Relaxed structures from a DFT study of an N dangling bond (backed by two Si) near the interface of nitrided SiO2 on Si(110)

They can include metastable forms and reference structures, such as a clean host or a free molecule. Learned potentials proposed many of the starting structures, and made any amorphous part.

A reaction's end (H4N8O68Si155), relaxed in r2SCAN:
235
Lattice="10.8886 0 0 0 11.5491 0 -0.726 -0.4287 31.4864" pbc="T T T"
Si 1.323 7.742 0.51
Si 2.605 5.657 0.639
Si 7.739 1.781 0.841
Si 7.975 5.538 0.946
Si 6.674 7.501 0.92
Si 2.837 9.469 0.863
Si 1.274 11.255 0.938
Si 6.549 11.338 0.913
Si 7.968 9.456 1.023
Si 2.644 1.611 1.058
Si 6.515 3.727 1.099
Si 0.974 4.057 1.1
H 1.367 2.566 1.422
Si 10.796 7.634 2.6
Si 9.322 1.793 2.663
Si 3.836 5.686 2.727
Si 9.32 5.777 2.845
Si 5.31 7.515 2.845
Si 10.758 11.438 2.844
Si 5.111 3.708 2.923
Si 3.969 9.446 2.89
Si 9.375 9.517 2.887
Si 5.269 11.373 2.89
Si 3.861 1.708 3.035
Si 10.54 3.808 2.961
Si 1.145 7.588 4.648
Si 7.99 1.806 4.655
Si 6.608 3.739 4.74
Si 2.494 5.669 4.676
Si 2.522 9.485 4.746
Si 1.153 3.727 4.775
Si 7.958 5.689 4.77
Si 6.609 7.583 4.793
Si 8.002 9.486 4.802
Si 1.154 11.41 4.807
Si 6.659 11.418 4.77
Si 2.487 1.779 4.891
Si 9.324 1.807 6.625
Si 3.877 5.653 6.614
Si 10.691 7.576 6.621
Si 5.261 3.736 6.676
Si 10.689 3.729 6.692
Si 9.33 5.653 6.683
Si 5.23 7.585 6.686
Si 3.879 9.51 6.676
Si 9.328 9.489 6.729
Si 5.26 11.426 6.686
Si 10.672 11.418 6.706
Si 3.901 1.808 6.753
Si 1.158 -0.117 8.619
Si 7.965 1.803 8.567
Si 1.168 3.726 8.602
Si 6.609 3.733 8.6
Si 2.525 5.653 8.555
Si 7.97 5.658 8.611
Si 1.164 7.576 8.559
Si 6.596 7.574 8.608
Si 2.516 9.509 8.595
Si 7.958 9.496 8.641
Si 6.604 11.425 8.625
Si 2.53 1.803 8.66
Si -0.201 -0.12 10.537
Si 9.328 1.802 10.499
Si -0.197 3.728 10.513
Si 5.241 3.732 10.514
Si 3.875 5.654 10.489
Si 9.332 5.658 10.538
Si -0.194 7.583 10.508
Si 5.232 7.582 10.52
Si 3.873 9.505 10.522
Si 5.241 -0.125 10.561
Si 3.887 1.802 10.579
Si 9.327 9.503 10.559
Si 7.956 1.796 12.418
Si 1.161 3.722 12.433
Si 6.607 3.725 12.422
Si 2.516 5.659 12.414
Si 1.156 7.586 12.447
Si 6.597 7.591 12.436
Si 1.159 -0.118 12.462
Si 6.601 -0.121 12.495
Si 2.529 1.794 12.505
Si 7.955 5.666 12.458
Si 2.525 9.512 12.453
Si 7.967 9.506 12.492
Si -0.272 3.719 14.293
Si 5.225 3.71 14.317
Si 3.916 5.658 14.306
Si -0.215 -0.118 14.372
Si 3.88 1.778 14.449
Si 9.287 1.778 14.354
Si 9.309 5.665 14.391
Si -0.208 7.59 14.384
Si 5.255 7.605 14.36
Si 3.909 9.539 14.365
Si 9.328 9.515 14.425
Si 5.293 -0.121 14.475
Si 1.107 3.736 16.152
Si 6.582 3.697 16.209
Si 2.492 5.624 16.154
Si 1.27 7.611 16.22
Si 6.679 7.633 16.24
Si 1.073 -0.132 16.337
Si 2.412 1.813 16.318
Si 7.946 1.794 16.299
Si 7.911 5.644 16.304
Si 2.542 9.571 16.264
Si 8.073 9.516 16.43
Si 6.614 -0.165 16.482
Si 3.92 5.643 17.971
Si 5.213 7.569 18.019
Si 5.222 3.72 18.095
Si -0.169 3.78 18.084
Si 9.423 5.709 18.086
Si 3.736 1.79 18.245
Si 9.316 1.879 18.202
Si 0 7.506 18.152
Si -0.269 -0.064 18.322
Si 3.787 9.389 18.252
Si 5.079 -0.092 18.352
Si 9.477 9.381 18.393
O 0.944 3.974 19.302
O 6.321 4.021 19.323
H 8.445 1.949 19.41
O 3.193 5.829 19.438
O 5.932 7.47 19.493
O 2.744 8.911 19.455
O 0.712 0.236 19.609
O 9.046 5.948 19.701
N 0.646 7.092 19.767
O 8.617 9.033 19.765
O 5.621 0.414 19.881
N 3.15 1.423 19.905
Si 1.841 8.075 20.541
Si 1.65 1.051 20.636
Si 10.27 6.342 20.737
Si 4.605 1.295 20.846
Si 1.035 3.915 20.928
Si 5.987 4.048 20.919
Si 3.432 5.685 21.038
O 4.943 2.85 21.13
Si 5.903 7.143 21.071
O 0.878 2.341 21.279
N 5.175 5.554 21.339
Si 8.535 8.463 21.291
O 1.091 9.244 21.389
O 2.496 4.425 21.453
O 7.415 7.323 21.535
N -0.245 4.879 21.587
O 7.324 3.573 21.719
N 2.81 7.167 21.697
O 9.829 7.573 21.707
O 1.996 0.116 21.893
O 5.13 8.306 21.902
O 8.286 9.767 22.187
O 4.653 0.654 22.319
O 8.224 0.909 22.334
Si 1.693 10.226 22.519
Si 7.791 2.428 22.801
Si 3.788 8.13 22.791
O 3.06 9.545 23.061
Si 8.027 11.029 23.14
Si 9.992 4.504 23.156
O 9.167 3.098 23.367
O 8.967 5.66 23.632
Si 5.492 0.757 23.702
O 6.462 2.106 23.74
O 0.642 10.431 23.692
O 6.517 11.044 23.741
O 0.466 4.477 24.045
O 4.205 7.56 24.252
O 9.037 10.867 24.382
O 6.737 6.856 24.497
O 4.389 0.669 24.892
Si 8.146 6.173 24.936
Si -0.352 10.631 24.919
Si 5.322 6.973 25.276
Si 0.919 5.192 25.415
O 0.782 6.828 25.376
O 9.037 7.317 25.646
O 4.832 5.501 25.676
O 0.035 0.417 25.754
O 2.387 4.641 25.817
H 7.868 5.054 25.844
O -0.214 9.313 25.858
Si -0.376 7.726 26.135
Si 4.098 -0.083 26.301
O 4.918 10.094 26.287
O -0.241 4.761 26.464
Si 3.827 4.672 26.598
O 5.544 7.726 26.706
O 2.568 11.064 26.707
O 4.613 3.267 26.815
Si -0.448 0.809 27.247
O 8.954 0.161 27.389
Si 5.595 9.175 27.419
O 4.689 0.796 27.509
O -0.465 2.392 27.495
O 7.115 9.697 27.621
O -0.281 7.433 27.726
Si -0.186 3.94 27.837
Si 4.808 2.284 28.096
O 3.581 5.333 28.06
Si 1.875 10.746 28.159
O 0.587 0.154 28.309
Si 8.189 10.654 28.343
O 1.447 9.201 28.399
O 1.265 4.175 28.484
O 6.195 2.256 28.936
O 9.603 4.554 28.859
Si 0.688 7.869 28.94
O 4.798 9.21 28.855
O 9.316 9.693 28.994
O 3.632 2.728 29.085
Si 2.337 5.226 29.1
O 1.775 6.725 29.218
O 2.948 11.041 29.336
O 7.453 -0.021 29.487
O 8.577 2.404 29.779
Si 7.24 1.519 29.953
Si 3.982 10.009 30.032
Si 9.108 3.855 30.222
N -0.123 7.988 30.478
Si 9.657 9.306 30.519
Si 3.506 3.133 30.653
N 2.694 4.692 30.684
O 8.097 4.826 31.022
O 3.127 9.031 31.026
O 4.983 10.851 30.978
O -0.513 3.512 31.166
O 5.013 3.503 31.16
H 5.071 7.112 31.201
O 8.274 8.913 31.233
O -0.559 10.621 31.211
N 2.808 1.914 31.446

A reaction's end (H4N8O68Si155), relaxed in r2SCAN:
235
Lattice="10.8886 0 0 0 11.5491 0 -0.726 -0.4287 31.4864" pbc="T T T"
N 3.797 2.287 0.188
Si 1.326 7.768 0.51
Si 2.288 1.944 0.694
Si 2.549 5.648 0.666
Si 2.807 9.536 0.845
Si 7.726 1.798 0.854
Si 7.974 5.582 0.927
Si 6.655 7.53 0.94
Si 1.248 11.347 0.86
Si 6.536 11.361 0.889
Si 1.032 3.91 0.981
Si 7.959 9.475 1.022
Si 6.532 3.765 1.091
H 2.558 1.664 2.328
Si 10.805 7.639 2.589
Si 9.314 1.794 2.669
Si 3.805 5.737 2.727
Si 9.394 5.731 2.786
Si 5.283 7.558 2.848
Si 5.226 11.399 2.845
Si 10.769 11.462 2.817
Si 10.631 3.743 2.886
Si 5.109 3.787 2.902
Si 3.926 9.479 2.883
Si 9.391 9.53 2.87
Si 3.912 1.786 3.137
Si 1.138 7.606 4.645
Si 7.978 1.822 4.651
Si 6.606 3.759 4.735
Si 2.488 5.687 4.685
Si 7.99 5.693 4.71
Si 6.626 11.45 4.746
Si 1.159 3.735 4.772
Si 6.625 7.594 4.767
Si 2.51 9.507 4.754
Si 7.992 9.517 4.773
Si 1.158 11.44 4.796
Si 2.505 1.805 4.972
Si 9.314 1.824 6.621
Si 3.877 5.671 6.615
Si 10.678 7.598 6.61
Si 10.682 3.745 6.679
Si 5.269 3.76 6.681
Si 9.323 5.669 6.66
Si 5.247 7.593 6.671
Si 3.885 9.517 6.671
Si 9.316 9.517 6.711
Si 5.263 11.434 6.69
Si 10.669 11.441 6.694
Si 3.926 1.823 6.808
Si 1.158 -0.105 8.61
Si 6.609 -0.114 8.627
Si 7.964 1.817 8.568
Si 1.162 3.742 8.594
Si 6.614 3.751 8.604
Si 2.521 5.67 8.552
Si 7.974 5.674 8.6
Si 1.155 7.593 8.551
Si 6.599 7.588 8.603
Si 2.517 9.518 8.59
Si 7.963 9.509 8.636
Si 2.524 1.818 8.684
Si -0.199 -0.112 10.533
Si 9.33 1.812 10.498
Si -0.196 3.739 10.51
Si 5.239 3.745 10.514
Si 3.872 5.667 10.487
Si 9.333 5.669 10.531
Si -0.191 7.593 10.507
Si 5.232 7.592 10.516
Si 3.871 9.515 10.52
Si 5.24 -0.115 10.56
Si 3.887 1.814 10.594
Si 9.329 9.512 10.557
Si 7.956 1.802 12.417
Si 1.161 3.73 12.431
Si 6.607 3.733 12.421
Si 2.518 5.666 12.415
Si 1.157 7.593 12.447
Si 6.597 7.598 12.434
Si 1.159 -0.113 12.461
Si 6.601 -0.115 12.494
Si 2.528 1.801 12.515
Si 7.955 5.673 12.453
Si 2.526 9.518 12.454
Si 7.968 9.512 12.49
Si -0.271 3.722 14.292
Si 5.227 3.713 14.319
Si 3.917 5.661 14.307
Si -0.215 -0.116 14.371
Si 9.287 1.782 14.353
Si 9.309 5.668 14.388
Si -0.207 7.593 14.384
Si 5.257 7.608 14.362
Si 3.91 9.542 14.366
Si 9.328 9.518 14.424
Si 5.293 -0.118 14.477
Si 3.882 1.781 14.457
Si 1.108 3.735 16.152
Si 6.584 3.696 16.21
Si 2.494 5.624 16.155
Si 1.27 7.611 16.221
Si 6.68 7.632 16.245
Si 1.072 -0.132 16.338
Si 2.413 1.813 16.324
Si 7.947 1.792 16.3
Si 7.913 5.643 16.303
Si 2.541 9.571 16.265
Si 8.074 9.515 16.431
Si 6.614 -0.166 16.484
Si 3.921 5.638 17.973
Si 5.211 7.567 18.024
Si 5.224 3.716 18.097
Si -0.167 3.774 18.084
Si 9.426 5.705 18.085
Si 9.317 1.874 18.203
Si 0.001 7.503 18.154
Si -0.268 -0.069 18.325
Si 3.737 1.785 18.251
Si 3.784 9.386 18.254
Si 5.079 -0.098 18.356
Si 9.477 9.376 18.396
O 0.946 3.961 19.303
O 6.324 4.016 19.324
H 8.446 1.948 19.411
O 3.192 5.819 19.439
O 5.917 7.476 19.505
O 2.745 8.904 19.459
O 0.714 0.227 19.612
O 9.046 5.945 19.699
N 0.647 7.086 19.768
O 8.616 9.027 19.766
O 5.621 0.402 19.887
N 3.151 1.416 19.91
Si 1.844 8.066 20.544
Si 1.652 1.04 20.641
Si 10.27 6.336 20.736
Si 4.606 1.286 20.852
Si 1.034 3.903 20.929
Si 5.99 4.04 20.921
Si 3.432 5.672 21.039
O 4.947 2.842 21.131
Si 5.899 7.135 21.081
O 0.879 2.33 21.285
N 5.175 5.544 21.341
Si 8.531 8.455 21.291
O 1.096 9.232 21.398
O 2.496 4.413 21.453
O 7.415 7.311 21.534
N -0.247 4.87 21.583
O 7.326 3.565 21.722
N 2.812 7.154 21.699
O 9.827 7.566 21.707
O 2.006 0.098 21.893
O 5.132 8.29 21.928
O 8.272 9.758 22.188
O 4.654 0.651 22.328
O 8.22 0.9 22.339
Si 1.698 10.212 22.528
Si 7.791 2.421 22.805
Si 3.784 8.105 22.808
O 3.056 9.521 23.082
Si 8.021 11.02 23.144
Si 9.997 4.494 23.154
O 9.171 3.088 23.367
O 8.975 5.649 23.641
Si 5.491 0.757 23.713
O 6.463 2.105 23.746
O 0.644 10.43 23.695
O 6.514 11.042 23.753
O 0.48 4.464 24.03
O 4.195 7.509 24.262
O 9.035 10.85 24.381
O 6.728 6.813 24.515
O 4.388 0.679 24.907
Si 8.15 6.15 24.949
Si -0.354 10.619 24.922
Si 5.314 6.938 25.297
Si 0.919 5.178 25.405
O 0.78 6.813 25.364
O 4.828 5.475 25.736
O 9.034 7.303 25.656
O 0.028 0.407 25.756
O 2.379 4.625 25.83
H 7.883 5.027 25.855
O -0.212 9.298 25.856
Si -0.373 7.71 26.133
Si 4.085 -0.09 26.305
O 4.885 10.076 26.264
O -0.252 4.741 26.436
Si 3.804 4.644 26.637
O 5.54 7.721 26.709
O 2.552 11.068 26.715
O 4.564 3.228 26.868
Si -0.468 0.803 27.244
O 8.937 0.15 27.376
Si 5.566 9.175 27.409
O 4.684 0.761 27.533
O -0.495 2.384 27.497
O 7.071 9.726 27.629
O -0.26 7.411 27.721
Si -0.242 3.943 27.822
Si 4.777 2.243 28.145
O 3.539 5.282 28.103
Si 1.857 10.742 28.165
O 0.564 0.147 28.314
Si 8.172 10.655 28.343
O 1.444 9.193 28.41
O 1.188 4.177 28.52
O 9.492 4.575 28.766
O 4.749 9.213 28.832
Si 0.689 7.854 28.949
O 6.178 2.237 28.962
O 9.287 9.663 28.968
Si 2.294 5.191 29.142
O 3.6 2.646 29.162
O 1.769 6.708 29.257
O 2.917 11.057 29.351
O 7.491 -0.006 29.509
O 8.562 2.447 29.826
Si 7.244 1.529 29.977
Si 3.97 10.024 30.024
Si 9.025 3.951 30.179
N -0.143 7.984 30.473
Si 9.622 9.287 30.5
Si 3.547 3.116 30.724
N 2.655 4.636 30.718
O 7.958 4.909 30.925
O 5.012 10.85 30.934
O 3.129 9.056 31.036
O 5.052 3.587 31.143
O -0.592 3.777 31.134
H 5.075 7.128 31.205
O 8.235 8.898 31.21
O -0.618 10.614 31.186

A reaction's end (H4N8O68Si155), relaxed in r2SCAN:
235
Lattice="10.8886 0 0 0 11.5491 0 -0.726 -0.4287 31.4864" pbc="T T T"
Si 1.328 7.774 0.531
Si 2.543 5.647 0.68
Si 7.752 1.774 0.862
Si 7.964 5.518 0.933
Si 6.673 7.495 0.917
Si 2.812 9.535 0.876
Si 6.541 11.341 0.918
Si 7.961 9.454 1.021
Si 1.25 11.35 0.97
Si 2.353 1.891 1.066
Si 1.084 3.864 1.08
Si 6.507 3.702 1.155
Si 10.784 7.616 2.596
Si 9.324 1.779 2.692
Si 3.832 5.713 2.73
Si 9.352 5.716 2.811
Si 5.303 7.541 2.842
Si 3.792 1.774 2.939
Si 10.607 3.753 2.922
Si 3.963 9.476 2.89
Si 9.359 9.495 2.892
Si 5.221 11.429 2.865
Si 10.732 11.415 2.868
Si 5.106 3.739 2.972
Si 1.138 7.59 4.644
Si 7.979 1.807 4.667
Si 2.49 5.672 4.679
Si 7.978 5.683 4.744
Si 2.515 9.491 4.746
Si 1.149 3.728 4.783
Si 6.613 3.745 4.771
Si 6.614 7.578 4.782
Si 7.976 9.498 4.795
Si 1.153 11.419 4.812
Si 6.626 11.438 4.75
Si 2.491 1.794 4.861
Si 9.32 1.81 6.63
Si 3.87 5.657 6.618
Si 10.681 7.586 6.615
Si 3.897 1.808 6.733
Si 5.255 3.74 6.691
Si 10.683 3.734 6.694
Si 9.327 5.659 6.676
Si 5.233 7.58 6.679
Si 3.878 9.506 6.672
Si 9.316 9.502 6.719
Si 5.253 11.427 6.681
Si 10.67 11.425 6.71
Si 1.157 -0.116 8.619
Si 2.526 1.805 8.646
Si 7.96 1.806 8.571
Si 1.163 3.729 8.601
Si 6.606 3.737 8.608
Si 2.518 5.658 8.556
Si 7.968 5.662 8.606
Si 1.155 7.582 8.556
Si 6.595 7.577 8.605
Si 2.515 9.509 8.592
Si 7.956 9.5 8.637
Si 6.6 11.427 8.62
Si -0.202 -0.119 10.538
Si 9.327 1.803 10.5
Si -0.199 3.729 10.514
Si 5.237 3.735 10.517
Si 3.871 5.658 10.488
Si 9.33 5.659 10.534
Si -0.197 7.585 10.507
Si 5.23 7.583 10.517
Si 3.871 9.507 10.52
Si 5.238 -0.123 10.556
Si 3.884 1.805 10.569
Si 9.325 9.506 10.557
Si 7.955 1.796 12.419
Si 1.16 3.723 12.432
Si 6.606 3.726 12.423
Si 2.515 5.661 12.414
Si 1.155 7.588 12.445
Si 6.596 7.592 12.434
Si 1.158 -0.118 12.462
Si 6.599 -0.12 12.492
Si 2.528 1.795 12.499
Si 7.954 5.667 12.456
Si 2.524 9.513 12.452
Si 7.965 9.507 12.49
Si -0.271 3.718 14.293
Si 5.225 3.71 14.318
Si 3.915 5.659 14.306
Si -0.214 -0.118 14.372
Si 3.88 1.778 14.445
Si 9.287 1.778 14.354
Si 9.309 5.665 14.389
Si -0.208 7.59 14.383
Si 5.255 7.605 14.359
Si 3.909 9.539 14.363
Si 9.328 9.516 14.422
Si 5.292 -0.121 14.473
Si 1.107 3.735 16.152
Si 6.583 3.696 16.209
Si 2.492 5.623 16.154
Si 1.271 7.611 16.219
Si 6.681 7.632 16.238
Si 1.074 -0.133 16.337
Si 2.414 1.813 16.316
Si 7.947 1.794 16.3
Si 7.913 5.643 16.304
Si 2.543 9.57 16.263
Si 8.074 9.516 16.429
Si 6.614 -0.165 16.48
Si 3.921 5.643 17.97
Si 5.216 7.568 18.017
Si 5.223 3.72 18.094
Si -0.167 3.779 18.084
Si 9.424 5.709 18.087
Si 3.738 1.789 18.245
Si 9.317 1.878 18.203
Si 0.001 7.506 18.151
Si -0.267 -0.064 18.322
Si 3.79 9.389 18.251
Si 5.081 -0.093 18.352
Si 9.479 9.381 18.392
O 0.945 3.975 19.304
O 6.324 4.022 19.322
H 8.448 1.948 19.412
O 3.197 5.83 19.439
O 5.936 7.468 19.491
O 2.749 8.911 19.456
O 0.713 0.236 19.61
O 9.05 5.947 19.703
N 0.649 7.092 19.767
O 8.619 9.033 19.764
O 5.622 0.412 19.882
N 3.151 1.425 19.907
Si 1.845 8.074 20.54
Si 1.651 1.052 20.637
Si 10.274 6.343 20.737
Si 4.607 1.296 20.845
Si 1.038 3.916 20.929
Si 5.993 4.048 20.917
Si 3.436 5.684 21.039
O 4.95 2.85 21.131
Si 5.908 7.143 21.07
O 0.88 2.343 21.282
N 5.18 5.554 21.34
Si 8.538 8.463 21.289
O 1.096 9.243 21.389
O 2.501 4.424 21.454
O 7.419 7.324 21.537
N -0.239 4.882 21.591
O 7.331 3.575 21.716
N 2.815 7.167 21.698
O 9.833 7.574 21.708
O 1.995 0.117 21.897
O 5.135 8.307 21.901
O 8.292 9.768 22.186
O 4.655 0.657 22.321
O 8.234 0.912 22.335
Si 1.698 10.224 22.518
Si 7.8 2.432 22.798
Si 3.794 8.13 22.79
O 3.066 9.547 23.06
Si 8.035 11.031 23.138
Si 10.001 4.509 23.16
O 9.174 3.103 23.368
O 8.977 5.664 23.642
Si 5.502 0.763 23.698
O 6.47 2.112 23.737
O 0.648 10.421 23.696
O 6.525 11.049 23.74
O 0.474 4.479 24.051
O 4.213 7.564 24.253
O 9.042 10.865 24.382
O 6.74 6.848 24.509
O 4.406 0.68 24.898
Si 8.152 6.167 24.947
Si -0.348 10.624 24.919
Si 5.323 6.976 25.282
Si 0.919 5.19 25.425
O 0.786 6.826 25.391
O 4.818 5.514 25.697
O 9.039 7.311 25.664
O 0.045 0.407 25.756
O 2.384 4.636 25.839
H 7.874 5.044 25.85
O -0.212 9.31 25.865
Si -0.373 7.723 26.149
Si 4.127 -0.075 26.304
O 4.942 10.1 26.289
O -0.25 4.761 26.466
Si 3.822 4.678 26.62
O 5.547 7.729 26.712
O 2.598 11.073 26.715
O 4.632 3.281 26.829
Si -0.445 0.805 27.245
O 8.957 0.161 27.39
Si 5.607 9.176 27.424
O 4.733 0.801 27.512
O -0.459 2.386 27.488
O 7.126 9.688 27.64
O -0.273 7.44 27.741
Si -0.201 3.936 27.838
Si 4.844 2.291 28.097
O 3.571 5.316 28.093
Si 1.882 10.738 28.148
O 0.6 0.151 28.306
O 1.475 9.193 28.399
Si 8.193 10.66 28.354
O 1.253 4.169 28.483
O 9.586 4.542 28.855
O 4.792 9.215 28.854
O 6.206 2.289 28.972
Si 0.691 7.875 28.959
O 9.332 9.719 29.008
O 3.635 2.695 29.074
Si 2.313 5.216 29.122
O 1.769 6.72 29.246
O 2.949 11.051 29.343
O 7.436 -0.012 29.481
O 8.606 2.381 29.791
Si 7.256 1.525 29.974
Si 3.988 10.001 30.042
Si 9.123 3.844 30.237
H 2.724 0.974 30.523
N -0.115 8.019 30.491
Si 9.665 9.338 30.539
Si 3.436 3.102 30.626
N 2.643 4.644 30.706
O 8.059 4.794 30.999
O 3.114 9.052 31.036
O 4.971 10.878 30.973
N 2.641 1.728 31.199
O -0.498 3.544 31.169
H 5.071 7.104 31.196
O 8.273 8.936 31.233
O -0.569 10.659 31.23
O 4.886 3.36 31.271

A reaction's end (H4N8O68Si155), relaxed in r2SCAN:
235
Lattice="10.8886 0 0 0 11.5491 0 -0.726 -0.4287 31.4864" pbc="T T T"
N 3.968 2.372 0.139
Si 1.318 7.761 0.504
H 1.703 1.007 0.56
Si 2.574 5.687 0.647
Si 7.717 1.796 0.829
Si 2.834 9.496 0.849
Si 6.674 7.471 0.948
Si 6.542 11.347 0.889
Si 8.041 5.543 0.98
Si 7.937 9.435 1.007
Si 1.139 11.154 0.962
Si 6.54 3.771 1.085
Si 1.104 3.93 1.052
Si 2.716 2.249 1.153
Si 10.814 7.636 2.602
Si 9.306 1.815 2.655
Si 3.823 5.694 2.731
Si 5.133 3.731 2.923
Si 10.64 3.757 2.908
Si 9.404 5.738 2.85
Si 5.296 7.516 2.854
Si 3.962 9.46 2.883
Si 9.37 9.507 2.864
Si 5.248 11.395 2.858
Si 10.714 11.458 2.891
Si 3.856 1.735 3.086
Si 7.984 1.821 4.653
Si 6.621 3.764 4.744
Si 2.495 5.671 4.683
Si 1.154 7.597 4.653
Si 2.525 9.496 4.748
Si 6.645 11.435 4.746
Si 1.157 3.727 4.79
Si 7.999 5.692 4.757
Si 6.624 7.582 4.782
Si 7.994 9.499 4.783
Si 1.158 11.422 4.823
Si 2.49 1.792 4.936
Si 9.32 1.814 6.624
Si 3.88 5.66 6.618
Si 10.692 7.589 6.621
Si 5.268 3.747 6.679
Si 10.684 3.737 6.696
Si 9.335 5.665 6.69
Si 5.243 7.584 6.681
Si 3.892 9.514 6.672
Si 9.322 9.5 6.718
Si 5.27 11.431 6.683
Si 10.668 11.426 6.714
Si 3.916 1.812 6.777
Si 1.163 -0.111 8.621
Si 7.965 1.81 8.569
Si 1.169 3.732 8.603
Si 6.611 3.742 8.604
Si 2.525 5.661 8.556
Si 7.973 5.666 8.615
Si 1.165 7.587 8.559
Si 6.598 7.58 8.61
Si 2.523 9.515 8.591
Si 7.961 9.501 8.638
Si 6.609 11.429 8.625
Si 2.533 1.81 8.673
Si -0.199 -0.116 10.539
Si 9.331 1.807 10.499
Si -0.195 3.733 10.515
Si 5.242 3.739 10.517
Si 3.874 5.66 10.491
Si 9.335 5.663 10.54
Si -0.191 7.589 10.509
Si 5.232 7.587 10.521
Si 3.875 9.511 10.522
Si 5.243 -0.12 10.56
Si 3.889 1.808 10.589
Si 9.329 9.507 10.558
Si 7.957 1.799 12.418
Si 1.161 3.726 12.435
Si 6.608 3.729 12.423
Si 2.517 5.663 12.416
Si 1.158 7.59 12.448
Si 6.597 7.594 12.437
Si 1.159 -0.115 12.464
Si 6.602 -0.118 12.495
Si 2.529 1.797 12.511
Si 7.956 5.67 12.46
Si 2.526 9.516 12.453
Si 7.968 9.509 12.491
Si -0.273 3.721 14.294
Si 5.225 3.712 14.319
Si 3.916 5.66 14.307
Si -0.216 -0.116 14.373
Si 9.286 1.781 14.354
Si 9.308 5.668 14.393
Si -0.208 7.592 14.385
Si 5.255 7.607 14.361
Si 3.909 9.541 14.365
Si 9.327 9.517 14.425
Si 5.293 -0.119 14.476
Si 3.881 1.78 14.453
Si 1.106 3.737 16.154
Si 6.582 3.698 16.21
Si 2.491 5.625 16.154
Si 1.268 7.612 16.222
Si 6.678 7.634 16.242
Si 1.071 -0.131 16.338
Si 2.411 1.815 16.32
Si 7.945 1.794 16.299
Si 7.91 5.645 16.305
Si 2.54 9.572 16.264
Si 8.072 9.517 16.431
Si 6.613 -0.165 16.482
Si 3.918 5.643 17.971
Si 5.21 7.571 18.02
Si 5.221 3.721 18.096
Si -0.17 3.779 18.085
Si 9.42 5.708 18.087
Si 3.736 1.791 18.245
Si 9.314 1.878 18.202
Si -0.004 7.506 18.153
Si -0.271 -0.065 18.322
Si 3.783 9.39 18.252
Si 5.077 -0.092 18.352
Si 9.474 9.381 18.395
O 0.941 3.971 19.305
O 6.32 4.023 19.324
H 8.444 1.949 19.411
O 3.188 5.826 19.437
O 5.923 7.475 19.497
O 2.74 8.911 19.454
O 0.71 0.236 19.609
O 9.043 5.947 19.703
N 0.641 7.091 19.768
O 8.614 9.034 19.767
O 5.619 0.412 19.882
N 3.148 1.425 19.904
Si 1.837 8.075 20.54
Si 1.649 1.051 20.635
Si 10.266 6.341 20.739
Si 4.602 1.295 20.846
Si 1.031 3.912 20.93
Si 5.984 4.048 20.92
Si 3.427 5.683 21.037
O 4.94 2.85 21.13
Si 5.896 7.144 21.075
O 0.876 2.339 21.283
N 5.17 5.554 21.34
Si 8.529 8.463 21.292
O 1.087 9.243 21.39
O 2.492 4.423 21.455
O 7.41 7.322 21.535
N -0.249 4.877 21.59
O 7.319 3.574 21.722
N 2.805 7.165 21.695
O 9.824 7.573 21.709
O 2.001 0.111 21.888
O 5.124 8.305 21.91
O 8.275 9.766 22.19
O 4.649 0.655 22.319
O 8.212 0.908 22.335
Si 1.69 10.225 22.518
Si 7.782 2.428 22.803
Si 3.779 8.124 22.794
O 3.05 9.539 23.069
Si 8.016 11.029 23.142
Si 9.987 4.501 23.157
O 9.161 3.095 23.368
O 8.96 5.656 23.63
Si 5.483 0.76 23.705
O 6.453 2.109 23.743
O 0.634 10.444 23.685
O 6.508 11.046 23.748
O 0.457 4.471 24.051
O 4.191 7.541 24.251
O 9.029 10.868 24.382
O 6.727 6.852 24.49
O 4.373 0.677 24.892
Si 8.14 6.176 24.931
Si -0.358 10.637 24.915
Si 5.314 6.963 25.273
Si 0.914 5.194 25.416
O 0.772 6.828 25.365
O 9.029 7.331 25.629
O 4.839 5.491 25.686
O 0.027 0.421 25.753
O 2.386 4.653 25.814
H 7.868 5.065 25.85
O -0.212 9.317 25.851
Si -0.383 7.73 26.122
Si 4.072 -0.085 26.294
O 4.897 10.096 26.266
O -0.236 4.763 26.475
Si 3.821 4.671 26.603
O 5.534 7.729 26.696
O 2.545 11.051 26.705
O 4.586 3.254 26.82
Si -0.462 0.808 27.245
O 8.943 0.153 27.381
Si 5.571 9.18 27.402
O 4.647 0.789 27.515
O -0.474 2.39 27.497
O 7.084 9.714 27.616
O -0.293 7.435 27.712
Si -0.178 3.935 27.845
Si 4.792 2.274 28.1
O 3.583 5.33 28.067
Si 1.856 10.739 28.16
O 0.565 0.144 28.312
Si 8.172 10.653 28.336
O 1.437 9.194 28.414
O 1.284 4.147 28.479
O 4.758 9.215 28.827
O 6.186 2.233 28.924
O 9.632 4.558 28.88
Si 0.674 7.854 28.932
O 9.287 9.668 28.977
O 3.647 2.741 29.121
Si 2.337 5.212 29.106
O 1.757 6.707 29.206
O 2.921 11.057 29.341
O 7.466 -0.02 29.495
O 8.558 2.426 29.768
Si 7.239 1.524 29.95
Si 3.97 10.023 30.015
Si 9.151 3.844 30.244
N -0.155 7.955 30.463
Si 9.568 9.215 30.495
Si 3.638 3.217 30.674
N 2.695 4.698 30.697
O 5 10.839 30.943
O 3.116 9.05 31.016
O -0.467 3.425 31.14
O 5.135 3.714 31.113
O 8.173 4.836 31.064
H 5.089 7.063 31.216
O 8.172 8.797 31.165
O -0.719 10.507 31.288
